Relaxed structures from a DFT study of Si at the Σ5 (310)[001] symmetric tilt grain boundary in fcc Cu

They can include metastable forms and reference structures, such as a clean host or a free molecule. Learned potentials proposed many of the starting structures, and made any amorphous part.

A periodic cell (Cu159Si), relaxed in r2SCAN with the first 24 atoms held:
160
Lattice="7.1513 5.6536 0 -7.1513 5.6536 0 0 0 23.2678" pbc="T T T"
Cu 0.894 0.896 0
Cu -4.469 4.713 0
Cu -0.894 4.713 0
Cu 2.682 4.714 0
Cu -2.682 6.549 0
Cu 0.894 6.549 0
Cu 4.47 6.549 0
Cu -0.894 10.367 0
Cu -2.681 3.13 1.147
Cu 0.894 3.131 1.147
Cu -2.682 8.784 1.147
Cu 0.894 8.784 1.147
Cu -0.894 1.404 1.563
Cu -4.469 7.059 1.563
Cu -0.894 7.058 1.563
Cu 2.682 7.058 1.563
Cu -0.894 1.404 21.704
Cu -4.469 7.059 21.704
Cu -0.894 7.058 21.704
Cu 2.682 7.058 21.704
Cu -2.681 3.13 22.12
Cu 0.894 3.131 22.12
Cu -2.682 8.784 22.12
Cu 0.894 8.784 22.12
Cu -6.256 5.358 2.098
Cu -2.681 5.357 2.099
Cu 0.895 5.357 2.1
Cu 4.47 5.358 2.099
Cu -4.469 3.696 2.705
Cu -0.892 3.695 2.707
Cu 2.683 3.697 2.706
Cu -0.893 9.351 2.705
Cu 0.893 1.957 3.292
Cu -2.681 7.611 3.29
Cu 0.895 7.61 3.29
Cu 4.471 7.611 3.292
Cu -4.468 5.935 3.827
Cu -0.893 5.935 3.827
Cu 2.684 5.935 3.829
Cu 6.26 5.935 3.827
Cu -2.681 4.244 4.391
Cu 0.895 4.243 4.392
Cu 4.472 4.244 4.39
Cu 0.896 9.898 4.39
Cu -0.891 2.545 4.979
Cu 2.684 2.545 4.972
Cu -0.891 8.199 4.972
Cu 2.685 8.199 4.971
Cu 0.895 0.844 5.538
Cu -2.682 6.5 5.537
Cu 0.896 6.499 5.537
Cu 4.474 6.499 5.538
Cu -4.468 4.813 6.093
Cu -0.891 4.815 6.089
Cu 2.688 4.812 6.093
Cu -0.89 10.466 6.092
Cu -2.682 3.115 6.66
Cu 0.9 3.114 6.662
Cu -2.68 8.766 6.659
Cu 0.898 8.767 6.657
Cu -0.889 1.407 7.246
Cu -4.469 7.068 7.238
Cu -0.89 7.069 7.239
Cu 2.689 7.07 7.236
Cu -6.257 5.372 7.811
Cu -2.681 5.38 7.798
Cu 0.902 5.38 7.797
Cu 4.476 5.372 7.81
Cu -4.473 3.704 8.348
Cu -0.888 3.706 8.329
Cu 2.693 3.701 8.35
Cu -0.889 9.349 8.334
Cu 0.889 1.957 8.922
Cu -2.685 7.616 8.929
Cu 0.906 7.617 8.924
Cu 4.482 7.613 8.921
Cu -4.47 5.953 9.527
Cu -0.888 5.964 9.525
Cu 2.69 5.953 9.527
Cu 6.261 5.947 9.57
Cu 0.89 4.26 10.05
Cu -2.668 4.261 10.05
Cu 4.474 4.25 10.114
Cu 0.899 9.906 10.113
Cu 2.663 2.521 10.487
Cu -0.889 2.556 10.484
Cu -0.887 8.188 10.487
Cu 2.707 8.175 10.486
Cu 0.87 0.916 11.637
Cu -4.419 4.769 11.632
Cu -0.889 4.788 11.632
Cu 2.641 4.769 11.631
Cu -2.682 6.619 11.629
Cu 0.901 6.618 11.627
Cu 4.501 6.566 11.633
Si -0.888 10.406 11.632
Cu 2.667 2.522 12.78
Cu -0.888 2.558 12.785
Cu -0.891 8.185 12.78
Cu 2.713 8.175 12.779
Cu -2.668 4.262 13.215
Cu 0.891 4.26 13.213
Cu 4.475 4.253 13.152
Cu 0.9 9.905 13.151
Cu 6.263 5.948 13.693
Cu -4.469 5.952 13.739
Cu -0.889 5.962 13.742
Cu 2.693 5.951 13.737
Cu 0.892 1.959 14.344
Cu -2.684 7.616 14.341
Cu 0.909 7.616 14.336
Cu 4.485 7.612 14.344
Cu -4.472 3.703 14.917
Cu -0.888 3.706 14.939
Cu 2.695 3.702 14.918
Cu -0.89 9.35 14.932
Cu -6.256 5.373 15.454
Cu -2.68 5.38 15.469
Cu 0.904 5.381 15.467
Cu 4.479 5.373 15.454
Cu -0.889 1.406 16.018
Cu -4.469 7.068 16.03
Cu -0.888 7.07 16.026
Cu 2.69 7.068 16.027
Cu -2.681 3.114 16.605
Cu 0.903 3.115 16.605
Cu -2.679 8.768 16.608
Cu 0.899 8.768 16.607
Cu -4.47 4.813 17.174
Cu -0.89 4.816 17.178
Cu 2.687 4.814 17.175
Cu -0.891 10.466 17.175
Cu 0.895 0.844 17.727
Cu -2.679 6.502 17.728
Cu 0.899 6.502 17.728
Cu 4.475 6.498 17.726
Cu -0.89 2.544 18.286
Cu 2.683 2.546 18.296
Cu -0.891 8.2 18.295
Cu 2.685 8.198 18.293
Cu -2.679 4.245 18.874
Cu 0.896 4.245 18.875
Cu 4.471 4.244 18.877
Cu 0.896 9.896 18.877
Cu -4.468 5.936 19.439
Cu -0.892 5.936 19.44
Cu 2.683 5.935 19.439
Cu 6.26 5.934 19.439
Cu 0.895 1.959 19.974
Cu -2.681 7.612 19.977
Cu 0.895 7.611 19.976
Cu 4.473 7.612 19.973
Cu -4.468 3.697 20.561
Cu -0.894 3.695 20.559
Cu 2.681 3.697 20.562
Cu -0.893 9.351 20.563
Cu -6.255 5.359 21.167
Cu -2.68 5.358 21.167
Cu 0.894 5.358 21.167
Cu 4.47 5.358 21.167

A periodic cell (Cu159Si), relaxed in r2SCAN with the first 24 atoms held:
160
Lattice="7.1513 5.6536 0 -7.1513 5.6536 0 0 0 23.2678" pbc="T T T"
Cu 0.894 0.896 0
Cu -4.469 4.713 0
Cu -0.894 4.713 0
Cu 2.682 4.714 0
Cu -2.682 6.549 0
Cu 0.894 6.549 0
Cu 4.47 6.549 0
Cu -0.894 10.367 0
Cu -2.681 3.13 1.147
Cu 0.894 3.131 1.147
Cu -2.682 8.784 1.147
Cu 0.894 8.784 1.147
Cu -0.894 1.404 1.563
Cu -4.469 7.059 1.563
Cu -0.894 7.058 1.563
Cu 2.682 7.058 1.563
Cu -0.894 1.404 21.704
Cu -4.469 7.059 21.704
Cu -0.894 7.058 21.704
Cu 2.682 7.058 21.704
Cu -2.681 3.13 22.12
Cu 0.894 3.131 22.12
Cu -2.682 8.784 22.12
Cu 0.894 8.784 22.12
Cu -6.257 5.358 2.099
Cu -2.681 5.358 2.1
Cu 0.895 5.358 2.1
Cu 4.47 5.358 2.099
Cu -4.468 3.697 2.705
Cu -0.893 3.697 2.705
Cu 2.683 3.697 2.706
Cu -0.893 9.351 2.704
Cu 0.894 1.957 3.291
Cu -2.681 7.612 3.29
Cu 0.895 7.611 3.29
Cu 4.47 7.611 3.291
Cu -4.469 5.936 3.828
Cu -0.892 5.936 3.829
Cu 2.684 5.935 3.828
Cu 6.259 5.933 3.831
Cu -2.68 4.244 4.39
Cu 0.895 4.244 4.389
Cu 4.472 4.244 4.391
Cu 0.896 9.897 4.39
Cu -0.892 2.544 4.971
Cu 2.686 2.546 4.973
Cu -0.891 8.201 4.971
Cu 2.684 8.2 4.972
Cu 0.897 0.846 5.539
Cu -2.681 6.5 5.537
Cu 0.898 6.5 5.536
Cu 4.47 6.499 5.538
Cu -4.466 4.812 6.09
Cu -0.89 4.811 6.089
Cu 2.685 4.813 6.089
Cu -0.89 10.462 6.1
Cu -2.679 3.114 6.656
Cu 0.898 3.115 6.656
Cu -2.678 8.764 6.664
Cu 0.897 8.764 6.663
Cu -0.889 1.413 7.236
Cu -4.461 7.068 7.245
Cu -0.89 7.062 7.228
Cu 2.68 7.071 7.244
Cu -6.253 5.374 7.802
Cu -2.679 5.379 7.8
Cu 0.899 5.38 7.8
Cu 4.473 5.376 7.802
Cu -4.466 3.699 8.339
Cu -0.888 3.708 8.339
Cu 2.686 3.699 8.34
Cu -0.889 9.352 8.356
Cu 0.891 1.962 8.914
Cu 4.481 7.617 8.914
Cu -2.674 7.612 8.961
Cu 0.894 7.613 8.958
Cu -4.476 5.952 9.53
Cu -0.889 5.966 9.549
Cu 2.696 5.954 9.533
Cu 6.263 5.965 9.536
Cu 4.465 4.241 10.078
Cu -2.673 4.263 10.059
Cu 0.893 4.263 10.057
Cu 0.907 9.896 10.078
Cu -0.89 2.531 10.487
Cu 2.642 2.529 10.49
Si -0.887 8.194 10.466
Cu 2.729 8.184 10.49
Cu 0.889 0.935 11.643
Cu -0.891 4.741 11.645
Cu -4.449 4.778 11.634
Cu 2.671 4.773 11.634
Cu -2.667 6.618 11.596
Cu 0.887 6.613 11.591
Cu 4.479 6.587 11.643
Cu -0.889 10.394 11.628
Cu -0.891 8.174 12.731
Cu -0.891 2.519 12.786
Cu 2.692 2.529 12.785
Cu 2.686 8.186 12.785
Cu -2.676 4.254 13.206
Cu 0.898 4.251 13.204
Cu 4.464 4.264 13.202
Cu 0.91 9.921 13.203
Cu 6.261 5.947 13.728
Cu -4.452 5.96 13.737
Cu -0.89 5.953 13.744
Cu 2.673 5.96 13.734
Cu 0.9 1.958 14.339
Cu -2.667 7.62 14.339
Cu 0.891 7.621 14.338
Cu 4.474 7.613 14.342
Cu -4.466 3.702 14.929
Cu -0.889 3.699 14.928
Cu 2.685 3.702 14.927
Cu -0.891 9.348 14.906
Cu -6.252 5.379 15.461
Cu -2.677 5.379 15.469
Cu 0.897 5.379 15.467
Cu 4.472 5.378 15.461
Cu -0.889 1.412 16.024
Cu -4.464 7.069 16.027
Cu -0.89 7.071 16.031
Cu 2.684 7.068 16.027
Cu -2.678 3.113 16.608
Cu 0.898 3.113 16.607
Cu -2.677 8.768 16.606
Cu 0.895 8.769 16.606
Cu -4.468 4.814 17.177
Cu -0.891 4.813 17.176
Cu 2.685 4.813 17.175
Cu -0.891 10.463 17.166
Cu 0.897 0.845 17.728
Cu -2.68 6.501 17.729
Cu 0.897 6.5 17.729
Cu 4.474 6.498 17.727
Cu -0.892 2.545 18.292
Cu 2.683 2.545 18.295
Cu -0.892 8.199 18.296
Cu 2.684 8.199 18.294
Cu -2.68 4.245 18.876
Cu 0.895 4.244 18.876
Cu 4.472 4.243 18.875
Cu 0.895 9.898 18.876
Cu -4.468 5.935 19.44
Cu -0.892 5.935 19.44
Cu 2.683 5.935 19.439
Cu 6.259 5.934 19.436
Cu 0.894 1.958 19.976
Cu -2.68 7.611 19.977
Cu 0.895 7.611 19.976
Cu 4.472 7.612 19.975
Cu -4.469 3.697 20.562
Cu -0.894 3.695 20.561
Cu 2.682 3.697 20.562
Cu -0.893 9.351 20.564
Cu -6.255 5.359 21.167
Cu -2.68 5.358 21.167
Cu 0.894 5.358 21.167
Cu 4.472 5.358 21.167

A periodic cell (Cu160Si), relaxed in r2SCAN with the first 24 atoms held:
161
Lattice="7.1513 5.6536 0 -7.1513 5.6536 0 0 0 23.2678" pbc="T T T"
Cu 0.894 0.896 0
Cu -4.469 4.713 0
Cu -0.894 4.713 0
Cu 2.682 4.714 0
Cu -2.682 6.549 0
Cu 0.894 6.549 0
Cu 4.47 6.549 0
Cu -0.894 10.367 0
Cu -2.681 3.13 1.147
Cu 0.894 3.131 1.147
Cu -2.682 8.784 1.147
Cu 0.894 8.784 1.147
Cu -0.894 1.404 1.563
Cu -4.469 7.059 1.563
Cu -0.894 7.058 1.563
Cu 2.682 7.058 1.563
Cu -0.894 1.404 21.704
Cu -4.469 7.059 21.704
Cu -0.894 7.058 21.704
Cu 2.682 7.058 21.704
Cu -2.681 3.13 22.12
Cu 0.894 3.131 22.12
Cu -2.682 8.784 22.12
Cu 0.894 8.784 22.12
Cu -6.257 5.356 2.092
Cu -2.684 5.356 2.09
Cu 0.893 5.356 2.095
Cu 4.472 5.355 2.09
Cu -4.468 3.695 2.693
Cu -0.893 3.696 2.697
Cu 2.681 3.695 2.698
Cu -0.893 9.349 2.692
Cu 0.895 1.952 3.283
Cu -2.686 7.606 3.281
Cu 0.894 7.607 3.271
Cu 4.475 7.606 3.281
Cu -4.472 5.927 3.818
Cu -0.901 5.93 3.811
Cu 2.691 5.93 3.81
Cu 6.263 5.927 3.818
Cu -2.685 4.236 4.371
Cu 0.896 4.235 4.378
Cu 4.477 4.236 4.37
Cu 0.895 9.886 4.375
Cu -0.89 8.191 4.947
Cu 2.682 8.191 4.948
Cu -0.886 2.535 4.96
Cu 2.679 2.535 4.96
Cu 0.896 0.832 5.527
Cu -2.691 6.488 5.521
Cu 0.895 6.497 5.486
Cu 4.483 6.488 5.52
Cu -4.48 4.795 6.077
Cu -0.898 4.8 6.055
Cu 2.694 4.8 6.054
Cu -0.878 10.449 6.078
Cu -2.685 3.1 6.62
Cu 0.896 8.744 6.649
Cu -2.672 8.753 6.618
Cu 0.897 3.1 6.653
Cu -0.87 1.398 7.231
Cu -4.486 7.052 7.23
Cu -0.884 7.051 7.194
Cu 2.679 7.05 7.195
Cu 0.899 5.394 7.703
Cu -6.253 5.356 7.808
Cu -2.695 5.352 7.762
Cu 4.49 5.35 7.76
Cu -4.474 3.663 8.326
Cu -0.908 3.688 8.294
Cu 2.706 3.688 8.293
Cu -0.879 9.316 8.325
Cu -2.666 7.596 8.839
Cu 4.462 7.592 8.841
Cu 0.899 7.569 8.941
Cu 0.898 1.955 8.961
Cu -4.46 5.897 9.507
Cu 2.728 5.948 9.486
Cu 6.258 5.895 9.505
Cu -0.933 5.951 9.488
Cu 0.899 4.371 9.86
Cu -2.663 4.249 10.038
Cu 4.459 4.252 10.037
Cu 0.899 9.835 10.088
Cu 2.825 2.463 10.449
Cu -1.028 2.459 10.452
Cu -0.946 8.147 10.478
Cu 2.741 8.144 10.477
Si 0.901 2.956 11.641
Cu -4.414 4.69 11.629
Cu -0.808 4.737 11.63
Cu 2.606 4.743 11.632
Cu -6.252 6.323 11.601
Cu -2.615 6.499 11.633
Cu 4.409 6.506 11.63
Cu 0.895 6.693 11.636
Cu -0.942 10.35 11.63
Cu -1.031 2.468 12.817
Cu 2.837 2.47 12.814
Cu 2.742 8.15 12.789
Cu -0.946 8.153 12.79
Cu -2.662 4.254 13.224
Cu 4.463 4.26 13.229
Cu 0.899 9.844 13.17
Cu 0.899 4.385 13.406
Cu -4.459 5.903 13.751
Cu 6.26 5.903 13.755
Cu -0.934 5.955 13.775
Cu 2.732 5.955 13.779
Cu 0.901 1.966 14.301
Cu 0.9 7.574 14.324
Cu -2.661 7.603 14.429
Cu 4.464 7.6 14.426
Cu -4.475 3.67 14.937
Cu -0.876 9.324 14.939
Cu -0.907 3.695 14.972
Cu 2.705 3.695 14.972
Cu -6.25 5.364 15.453
Cu -2.693 5.357 15.501
Cu 4.492 5.357 15.505
Cu 0.899 5.401 15.564
Cu -0.868 1.404 16.032
Cu -4.484 7.057 16.032
Cu -0.882 7.056 16.072
Cu 2.681 7.058 16.071
Cu -2.684 3.106 16.647
Cu 0.897 3.105 16.612
Cu -2.671 8.759 16.647
Cu 0.9 8.752 16.616
Cu -4.479 4.801 17.188
Cu -0.899 4.804 17.211
Cu 2.693 4.805 17.211
Cu -0.876 10.456 17.188
Cu 0.897 0.837 17.738
Cu -2.689 6.492 17.744
Cu 4.484 6.494 17.743
Cu 0.899 6.501 17.779
Cu -0.887 2.537 18.306
Cu 2.679 2.536 18.306
Cu -0.888 8.195 18.318
Cu 2.683 8.195 18.32
Cu -2.685 4.24 18.896
Cu 0.896 4.238 18.886
Cu 4.477 4.241 18.895
Cu 0.897 9.891 18.891
Cu -4.472 5.93 19.448
Cu 6.262 5.93 19.449
Cu -0.898 5.932 19.455
Cu 2.692 5.932 19.456
Cu 0.895 1.954 19.983
Cu -2.684 7.609 19.984
Cu 0.897 7.611 19.996
Cu 4.474 7.608 19.984
Cu -4.47 3.698 20.576
Cu -0.893 3.695 20.57
Cu 2.682 3.696 20.569
Cu -0.893 9.351 20.575
Cu -6.257 5.358 21.175
Cu -2.683 5.357 21.176
Cu 0.897 5.357 21.17
Cu 4.473 5.357 21.176

A periodic cell (Cu159Si), relaxed in r2SCAN with the first 24 atoms held:
160
Lattice="7.1513 5.6536 0 -7.1513 5.6536 0 0 0 23.2678" pbc="T T T"
Cu 0.894 0.896 0
Cu -4.469 4.713 0
Cu -0.894 4.713 0
Cu 2.682 4.714 0
Cu -2.682 6.549 0
Cu 0.894 6.549 0
Cu 4.47 6.549 0
Cu -0.894 10.367 0
Cu -2.681 3.13 1.147
Cu 0.894 3.131 1.147
Cu -2.682 8.784 1.147
Cu 0.894 8.784 1.147
Cu -0.894 1.404 1.563
Cu -4.469 7.059 1.563
Cu -0.894 7.058 1.563
Cu 2.682 7.058 1.563
Cu -0.894 1.404 21.704
Cu -4.469 7.059 21.704
Cu -0.894 7.058 21.704
Cu 2.682 7.058 21.704
Cu -2.681 3.13 22.12
Cu 0.894 3.131 22.12
Cu -2.682 8.784 22.12
Cu 0.894 8.784 22.12
Cu -6.259 5.354 2.1
Cu -2.683 5.356 2.098
Cu 0.896 5.356 2.098
Cu 4.471 5.355 2.098
Cu -4.47 3.693 2.704
Cu -0.893 3.694 2.706
Cu 2.684 3.692 2.703
Cu -0.893 9.342 2.707
Cu 0.893 1.951 3.289
Cu -2.682 7.606 3.289
Cu 0.896 7.605 3.288
Cu 4.471 7.605 3.289
Cu -4.471 5.928 3.827
Cu -0.892 5.931 3.822
Cu 2.687 5.928 3.826
Cu 6.257 5.924 3.828
Cu -2.684 4.236 4.385
Cu 0.899 4.236 4.384
Cu 4.472 4.232 4.389
Cu 0.893 9.885 4.39
Cu -0.892 2.532 4.966
Cu 2.682 2.536 4.968
Cu -0.891 8.186 4.976
Cu 2.685 8.188 4.969
Cu 0.893 0.832 5.536
Cu -2.684 6.487 5.533
Cu 0.9 6.488 5.532
Cu 4.473 6.485 5.537
Cu -4.471 4.795 6.09
Cu -0.891 4.794 6.067
Cu 2.688 4.799 6.089
Cu -0.89 10.449 6.096
Cu -2.682 3.098 6.651
Cu 0.897 3.1 6.651
Cu 0.895 8.748 6.663
Cu -2.679 8.75 6.662
Cu -0.89 1.401 7.238
Cu -0.891 7.049 7.235
Cu -4.473 7.051 7.234
Cu 2.688 7.052 7.236
Cu -6.262 5.357 7.804
Cu -2.689 5.355 7.795
Cu 0.906 5.357 7.795
Cu 4.48 5.36 7.804
Cu -4.473 3.679 8.344
Cu -0.891 3.687 8.33
Cu 2.691 3.68 8.343
Cu -0.89 9.341 8.36
Cu 0.887 1.957 8.917
Cu -2.689 7.57 8.932
Cu 0.904 7.571 8.934
Cu 4.48 7.613 8.919
Cu -4.515 5.94 9.529
Si -0.89 5.914 9.456
Cu 2.733 5.942 9.53
Cu 6.259 5.945 9.543
Cu 4.479 4.206 10.073
Cu -2.677 4.274 10.063
Cu 0.897 4.271 10.062
Cu 0.889 9.86 10.074
Cu -0.892 2.527 10.493
Cu 2.663 2.516 10.491
Cu -0.894 8.065 10.495
Cu 2.705 8.173 10.492
Cu 0.874 0.939 11.646
Cu -4.474 4.766 11.631
Cu 2.695 4.764 11.63
Cu -0.89 4.878 11.59
Cu 4.492 6.594 11.641
Cu -0.893 10.374 11.622
Cu -2.742 6.635 11.745
Cu 0.964 6.638 11.752
Cu -0.89 2.578 12.778
Cu 2.661 2.551 12.789
Cu -0.89 8.197 12.797
Cu 2.716 8.21 12.79
Cu -2.664 4.29 13.185
Cu 0.886 4.288 13.185
Cu 4.475 4.261 13.203
Cu 0.897 9.915 13.202
Cu -4.478 5.968 13.732
Cu 2.697 5.969 13.731
Cu 6.261 5.974 13.707
Cu -0.891 5.972 13.753
Cu 0.886 1.982 14.344
Cu -2.688 7.629 14.34
Cu 0.91 7.629 14.339
Cu 4.487 7.637 14.346
Cu -4.46 3.721 14.929
Cu -0.89 3.721 14.933
Cu 2.678 3.719 14.928
Cu -0.89 9.371 14.932
Cu -6.257 5.391 15.46
Cu -2.681 5.394 15.466
Cu 0.901 5.393 15.466
Cu 4.477 5.391 15.459
Cu -0.89 1.424 16.026
Cu -4.473 7.081 16.026
Cu -0.89 7.085 16.028
Cu 2.691 7.081 16.026
Cu -2.678 3.128 16.61
Cu 0.895 3.127 16.61
Cu -2.682 8.777 16.606
Cu 0.901 8.778 16.606
Cu -4.47 4.825 17.177
Cu -0.892 4.827 17.177
Cu 2.685 4.824 17.176
Cu -0.891 10.476 17.176
Cu 0.895 0.855 17.728
Cu -2.681 6.509 17.729
Cu 0.898 6.51 17.729
Cu 4.474 6.509 17.727
Cu -0.893 2.554 18.296
Cu 2.681 2.553 18.295
Cu -0.892 8.207 18.295
Cu 2.685 8.207 18.296
Cu -2.681 4.253 18.878
Cu 0.894 4.252 18.878
Cu 4.472 4.251 18.875
Cu 0.896 9.904 18.876
Cu -4.47 5.941 19.441
Cu -0.894 5.941 19.441
Cu 2.684 5.941 19.439
Cu 6.258 5.941 19.439
Cu 0.894 1.962 19.977
Cu -2.681 7.616 19.976
Cu 0.896 7.616 19.975
Cu 4.471 7.616 19.977
Cu -4.47 3.7 20.563
Cu -0.894 3.701 20.564
Cu 2.682 3.701 20.563
Cu -0.893 9.354 20.564
Cu -6.256 5.36 21.167
Cu -2.682 5.361 21.168
Cu 0.895 5.361 21.168
Cu 4.471 5.359 21.167

A periodic cell (Cu159Si), relaxed in r2SCAN with the first 24 atoms held:
160
Lattice="7.1513 5.6536 0 -7.1513 5.6536 0 0 0 23.2678" pbc="T T T"
Cu 0.894 0.896 0
Cu -4.469 4.713 0
Cu -0.894 4.713 0
Cu 2.682 4.714 0
Cu -2.682 6.549 0
Cu 0.894 6.549 0
Cu 4.47 6.549 0
Cu -0.894 10.367 0
Cu -2.681 3.13 1.147
Cu 0.894 3.131 1.147
Cu -2.682 8.784 1.147
Cu 0.894 8.784 1.147
Cu -0.894 1.404 1.563
Cu -4.469 7.059 1.563
Cu -0.894 7.058 1.563
Cu 2.682 7.058 1.563
Cu -0.894 1.404 21.704
Cu -4.469 7.059 21.704
Cu -0.894 7.058 21.704
Cu 2.682 7.058 21.704
Cu -2.681 3.13 22.12
Cu 0.894 3.131 22.12
Cu -2.682 8.784 22.12
Cu 0.894 8.784 22.12
Cu -6.255 5.358 2.098
Cu -2.681 5.358 2.1
Cu 0.894 5.358 2.099
Cu 4.47 5.358 2.096
Cu -4.468 3.697 2.704
Cu -0.894 3.696 2.706
Cu 2.683 3.699 2.705
Cu -0.893 9.351 2.703
Cu 0.895 1.957 3.288
Cu -2.681 7.612 3.291
Cu 0.895 7.611 3.288
Cu 4.47 7.612 3.291
Cu -4.468 5.935 3.829
Cu -0.894 5.935 3.829
Cu 2.684 5.937 3.826
Cu 6.26 5.937 3.824
Cu -2.681 4.244 4.391
Cu 0.896 4.244 4.388
Cu 4.472 4.249 4.386
Cu 0.896 9.898 4.387
Cu -0.888 2.547 4.974
Cu 2.682 2.546 4.969
Cu -0.89 8.2 4.967
Cu 2.681 8.202 4.971
Cu 0.895 0.845 5.534
Cu -2.68 6.497 5.539
Cu 0.896 6.5 5.534
Cu 4.472 6.503 5.537
Cu -4.471 4.812 6.093
Cu -0.885 4.813 6.094
Cu 2.683 4.816 6.088
Cu -0.889 10.471 6.087
Cu -2.679 8.763 6.635
Cu -2.677 3.12 6.654
Cu 0.902 3.112 6.663
Cu 0.891 8.769 6.661
Cu -0.886 1.419 7.24
Cu -4.475 7.063 7.238
Cu -0.883 7.066 7.236
Cu 2.681 7.077 7.237
Cu -6.263 5.379 7.808
Cu -2.676 5.375 7.801
Cu 0.905 5.378 7.809
Cu 4.471 5.381 7.799
Cu -4.48 3.71 8.345
Cu -0.874 3.707 8.346
Cu 2.679 3.699 8.34
Cu -0.884 9.355 8.337
Cu 0.897 1.961 8.948
Cu -2.678 7.611 8.899
Cu 0.897 7.617 8.944
Cu 4.473 7.655 8.904
Cu -4.474 5.954 9.531
Cu -0.882 5.954 9.53
Cu 2.708 5.965 9.531
Cu 6.234 5.965 9.53
Si 4.473 4.236 9.987
Cu -2.679 4.272 10.066
Cu 0.908 4.257 10.104
Cu 0.885 9.916 10.1
Cu -0.903 2.541 10.491
Cu 2.731 2.523 10.494
Cu -0.933 8.179 10.491
Cu 2.694 8.196 10.489
Cu 0.869 0.937 11.609
Cu 2.795 4.75 11.613
Cu -4.465 4.776 11.636
Cu -0.895 4.777 11.636
Cu 0.927 6.585 11.598
Cu -0.998 10.409 11.613
Cu -2.681 6.575 11.704
Cu 4.472 6.684 11.723
Cu -0.866 2.543 12.787
Cu 2.668 2.507 12.796
Cu -0.868 8.159 12.793
Cu 2.664 8.197 12.786
Cu -2.678 4.249 13.202
Cu 0.933 4.266 13.158
Cu 0.864 9.92 13.159
Cu 4.475 4.22 13.271
Cu -4.479 5.942 13.744
Cu -0.877 5.94 13.745
Cu 2.694 5.956 13.724
Cu 6.253 5.957 13.727
Cu -2.676 7.592 14.344
Cu 4.474 7.621 14.334
Cu 0.893 1.961 14.357
Cu 0.906 7.615 14.357
Cu -4.479 3.702 14.925
Cu -0.877 3.702 14.925
Cu 2.677 3.696 14.934
Cu -0.883 9.349 14.934
Cu -6.262 5.373 15.459
Cu -2.677 5.368 15.466
Cu 0.905 5.373 15.46
Cu 4.473 5.382 15.475
Cu -0.894 1.414 16.031
Cu -4.468 7.063 16.03
Cu -0.888 7.063 16.03
Cu 2.689 7.067 16.03
Cu -2.678 3.112 16.603
Cu 0.897 3.112 16.616
Cu -2.679 8.764 16.606
Cu 0.896 8.765 16.615
Cu -4.469 4.811 17.174
Cu -0.89 4.81 17.175
Cu 2.685 4.811 17.179
Cu -0.893 10.465 17.178
Cu 0.895 0.844 17.729
Cu -2.679 6.497 17.728
Cu 0.898 6.496 17.729
Cu 4.473 6.498 17.735
Cu -0.893 2.544 18.297
Cu 2.684 2.543 18.297
Cu -0.893 8.197 18.296
Cu 2.685 8.198 18.295
Cu -2.68 4.243 18.875
Cu 0.895 4.243 18.879
Cu 4.471 4.242 18.878
Cu 0.895 9.897 18.879
Cu -4.468 5.934 19.439
Cu -0.894 5.933 19.44
Cu 2.683 5.933 19.442
Cu 6.259 5.934 19.442
Cu 0.895 1.956 19.977
Cu -2.681 7.61 19.977
Cu 0.895 7.61 19.976
Cu 4.471 7.612 19.978
Cu -4.469 3.697 20.562
Cu -0.894 3.697 20.563
Cu 2.682 3.697 20.564
Cu -0.894 9.35 20.564
Cu -6.255 5.357 21.169
Cu -2.681 5.358 21.168
Cu 0.893 5.358 21.169
Cu 4.47 5.358 21.169
